Relaxed point defects in MnWO4 (P2/c)

Each is one defect in a periodic cell, named by the atoms that it adds and removes. Nearby atoms may have rearranged, and its site needn't be the most stable one. Unless it was free, the lattice is the bulk crystal's, which may come from another functional.

One W vacancy (Mn16O64W15), relaxed in r2SCAN:
95
Lattice="-9.5538 -5.7491 -0.005 19.1077 0 0.0099 -0.1849 5.7491 9.9619" pbc="T T T"
O 10.753 -3.67 0.223
O -3.378 -3.479 0.269
O 1.351 -3.529 0.31
O 10.357 -0.544 0.349
O 6.063 -3.581 0.363
O 1.166 -0.761 0.51
O 5.889 -0.747 0.482
O 15.579 -0.726 0.524
Mn -0.04 -4.897 1.139
Mn -4.801 -4.751 1.165
W -2.324 -1.864 1.223
W 2.365 -1.87 1.246
Mn 9.532 -4.751 1.328
W 7.055 -1.864 1.27
Mn 4.771 -4.897 1.354
O 3.564 -0.761 1.983
O -1.158 -0.747 2.011
O 8.259 -0.726 1.979
O -1.332 -3.581 2.13
O 3.38 -3.529 2.183
O 8.109 -3.479 2.224
O 13.481 -0.544 2.154
O -6.022 -3.67 2.27
O -3.351 -2.286 2.81
O 1.321 -2.309 2.779
O 6.044 -2.256 2.813
O 10.652 0.703 2.902
O 10.808 -2.362 2.99
O 5.993 0.684 3.02
O 15.474 0.719 3.046
O 1.19 0.685 3.065
W -7.255 -3.687 3.545
Mn 9.523 -1.015 3.694
Mn -4.819 -0.902 3.693
W 7.14 1.839 3.736
W 11.828 1.822 3.703
Mn 0.011 -1.009 3.778
Mn 4.606 -0.906 3.784
W 16.674 1.879 3.797
O 13.054 0.744 4.478
O -1.258 0.757 4.531
O -6.174 -2.149 4.623
O 8.387 0.798 4.573
O -1.439 -2.264 4.704
O 3.248 -2.253 4.651
O 8.076 -2.238 4.67
O 3.653 0.834 4.665
O 10.753 2.23 5.234
O 6.076 2.207 5.295
O 15.589 2.292 5.311
O -3.705 -0.802 5.389
O 1.413 2.282 5.408
O 1.039 -0.755 5.54
O 5.839 -0.692 5.526
O 10.618 -0.698 5.498
W -7.302 -1.862 6.187
W -2.504 -1.873 6.225
W 7.05 -1.814 6.23
Mn 4.59 1.022 6.199
Mn -0.003 1.061 6.21
Mn 14.103 1.061 6.249
W 2.294 -1.862 6.263
Mn 9.509 1.022 6.26
O -6.047 -0.755 6.91
O 8.26 -0.692 6.934
O 3.482 -0.698 6.962
O -1.303 -0.802 7.061
O -1.489 2.292 7.149
O 12.687 2.282 7.052
O 3.346 2.23 7.226
O 8.024 2.207 7.165
O 10.447 0.834 7.794
O 1.298 3.497 7.804
O 5.985 3.485 7.751
O 15.577 3.512 7.794
O 10.719 3.6 7.832
O -3.75 0.757 7.919
O 5.713 0.798 7.887
O 1.046 0.744 7.982
W 6.96 1.839 8.724
W -2.574 1.879 8.663
Mn 4.535 4.74 8.676
Mn -0.06 4.843 8.671
W 2.272 1.822 8.757
Mn 14.131 4.734 8.771
Mn 9.364 4.847 8.762
W 11.801 2.062 8.91
O -6.198 0.685 9.385
O -1.375 0.719 9.414
O 8.106 0.684 9.439
O 12.846 3.387 9.475
O 3.448 0.703 9.558
O -1.499 3.493 9.642
O 7.897 3.463 9.645
O 3.225 3.44 9.676
